Relaxed crystal structures

Sc4Sb3 (I-43d), relaxed in r2SCAN:
{"group": "I-43d", "cell": {"a": 8.716}, "sites": [["Sc", "16c", 0.0773, 0.0773, 0.0773], ["Sb", "12a", 0.375, 0, 0.25]]}

Sc7SbS5 (Cmcm), relaxed in r2SCAN:
{"group": "Cmcm", "cell": {"a": 3.745, "b": 12.142, "c": 21.814}, "sites": [["Sc", "4c", 0, 0.4832, 0.25], ["Sc", "8f", 0, 0.0955, 0.6143], ["Sc", "8f", 0, 0.1755, 0.1735], ["Sc", "8f", 0, 0.3602, 0.5364], ["Sb", "4c", 0, 0.803, 0.25], ["S", "4a", 0, 0, 0], ["S", "8f", 0, 0.2747, 0.0716], ["S", "8f", 0, 0.4555, 0.6403]]}

Sb17S27 (P1), relaxed in r2SCAN:
{"group": "P1", "cell": {"a": 9.032, "b": 8.936, "c": 15.498, "alpha": 99.29, "beta": 96.84, "gamma": 99}, "sites": [["Sb", "1a", 0, 0, 0], ["Sb", "1a", 0.0529, 0.5956, 0.3964], ["Sb", "1a", 0.069, 0.2822, 0.5528], ["Sb", "1a", 0.1723, 0.9402, 0.6916], ["Sb", "1a", 0.2081, 0.1794, 0.2306], ["Sb", "1a", 0.2882, 0.5997, 0.8211], ["Sb", "1a", 0.3403, 0.3161, 0.0147], ["Sb", "1a", 0.4367, 0.5912, 0.5199], ["Sb", "1a", 0.495, 0.2548, 0.6956], ["Sb", "1a", 0.5663, 0.4781, 0.2248], ["Sb", "1a", 0.5959, 0.9073, 0.8084], ["Sb", "1a", 0.6491, 0.277, 0.4209], ["Sb", "1a", 0.6608, 0.6496, -0.0048], ["Sb", "1a", 0.7405, 0.9639, 0.5548], ["Sb", "1a", 0.8586, 0.6176, 0.6903], ["Sb", "1a", 0.9108, 0.2834, 0.8305], ["Sb", "1a", 0.9385, 0.7998, 0.1899], ["S", "1a", -0.0032, 0.2972, 0.9869], ["S", "1a", 0.0139, 0.9899, 0.5244], ["S", "1a", 0.1059, 0.6434, 0.6322], ["S", "1a", 0.1471, 0.9263, 0.2975], ["S", "1a", 0.2485, 0.2471, 0.7506], ["S", "1a", 0.3203, 0.6068, 0.3707], ["S", "1a", 0.2943, 0.459, 0.1557], ["S", "1a", 0.3192, 0.8994, 0.8417], ["S", "1a", 0.2791, 0.0606, 0.087], ["S", "1a", 0.367, 0.6229, 0.9827], ["S", "1a", 0.4136, 0.3069, 0.4938], ["S", "1a", 0.4269, 0.9741, 0.6268], ["S", "1a", 0.5417, 0.6075, 0.7739], ["S", "1a", 0.5319, 0.2062, 0.2619], ["S", "1a", 0.6608, 0.7742, 0.1553], ["S", "1a", 0.6297, 0.9986, 0.4089], ["S", "1a", 0.6308, 0.2349, 0.8479], ["S", "1a", 0.62, 0.3666, 0.0784], ["S", "1a", 0.6756, 0.9309, 0.9688], ["S", "1a", 0.6991, 0.6675, 0.4915], ["S", "1a", 0.8264, 0.2917, 0.609], ["S", "1a", 0.9137, 0.9078, 0.7531], ["S", "1a", 0.9333, 0.5433, 0.2411], ["S", "1a", 0.9295, 0.082, 0.1483], ["S", "1a", 0.991, 0.3105, 0.3939], ["S", "1a", 0.9423, 0.5686, 0.8439], ["S", "1a", 0.9908, 0.7082, 0.0489]]}
